Relaxed structures: In0.625Ga0.375As/AlAs0.625Sb0.375 on In0.375Al0.625As(001)

Each layer is strained to the substrate's lattice, and an alloy is one quasirandom cell.

A superlattice of the two layers (Al24As41Ga7In17Sb7), relaxed in r2SCAN:
96
Lattice="8.235 0 0 0 8.235 0 0 0 35.705" pbc="T T T"
In 0.011 0.006 0.653
In 4.107 0.083 0.732
Ga 4.11 4.045 0.69
In 0.013 4.111 0.668
As 6.077 4.094 2.136
As 2.163 4.095 2.176
As 2.036 0.01 2.302
As 6.199 0.01 2.262
In 6.158 2.095 3.806
In 2.104 6.131 3.827
In 6.135 6.13 3.772
In 2.082 2.095 3.86
As 8.209 6.061 5.348
As 8.21 2.162 5.391
As 4.149 2.054 5.471
As 4.15 6.176 5.465
Ga 4.153 4.116 6.833
Ga 8.189 4.122 6.834
Ga 4.162 8.232 6.85
In 8.188 8.219 6.841
As 2.056 4.119 8.12
As 2.164 8.23 8.231
As 6.166 4.118 8.298
As 6.067 8.23 8.41
In 2.095 2.096 9.751
Ga 6.134 2.093 9.755
In 2.096 6.135 9.756
Ga 6.133 6.137 9.758
As 8.135 2.056 11.164
As 8.135 6.175 11.165
As 4.213 2.166 11.294
As 4.214 6.065 11.291
Ga 4.17 4.119 12.785
In 8.201 4.115 12.758
In 4.158 8.23 12.769
In 8.189 8.234 12.763
As 2.159 4.121 14.205
As 6.091 4.121 14.299
As 2.056 8.227 14.306
As 6.174 8.227 14.399
In 2.092 2.087 15.855
In 6.147 2.086 15.922
In 2.078 6.144 15.875
In 6.162 6.144 15.943
As 0.021 2.085 17.455
As 4.099 2.072 17.539
As 0.022 6.149 17.505
As 4.1 6.161 17.542
Al 0.011 0.022 18.799
Al 0.011 4.093 18.871
Al 4.109 4.117 18.916
Al 4.11 8.234 18.867
As 2.035 0.016 20.216
As 6.202 0.016 20.197
As 2.041 4.099 20.289
As 6.197 4.099 20.269
Al 6.188 2.026 21.648
Al 1.97 6.205 21.596
Al 6.267 6.205 21.583
Al 2.049 2.026 21.661
As 4.122 1.995 23.036
As 8.233 2.017 23.046
Sb 4.122 6.214 23.104
As 8.232 6.229 23.055
Al 8.234 4.119 24.342
Al 8.234 0.016 24.524
Al 4.12 3.972 24.467
Al 4.12 0.121 24.645
As 2.019 0.055 25.984
As 6.217 0.055 25.986
Sb 2.016 4.084 26.005
Sb 6.221 4.084 26.008
Al 2.053 6.3 27.426
Al 6.183 6.301 27.427
Al 1.935 1.954 27.553
Al 6.301 1.954 27.554
Sb 4.118 2.02 29.031
Sb 4.118 6.221 29.038
As 0 2.003 29.064
Sb 0 6.217 29.052
Al 8.234 4.002 30.502
Al -0.001 0.103 30.613
Al 4.119 4.113 30.605
Al 4.119 0.01 30.694
As 2.024 4.081 31.939
As 6.212 4.081 31.946
As 2.04 0.041 32.028
As 6.196 0.041 32.035
Al 1.955 6.154 33.303
Al 6.28 6.154 33.314
Al 2.071 2.089 33.425
Al 6.165 2.089 33.434
As 0.006 2.068 34.756
As 4.113 2.151 34.834
Sb 4.112 6.1 34.801
As 0.006 6.168 34.757
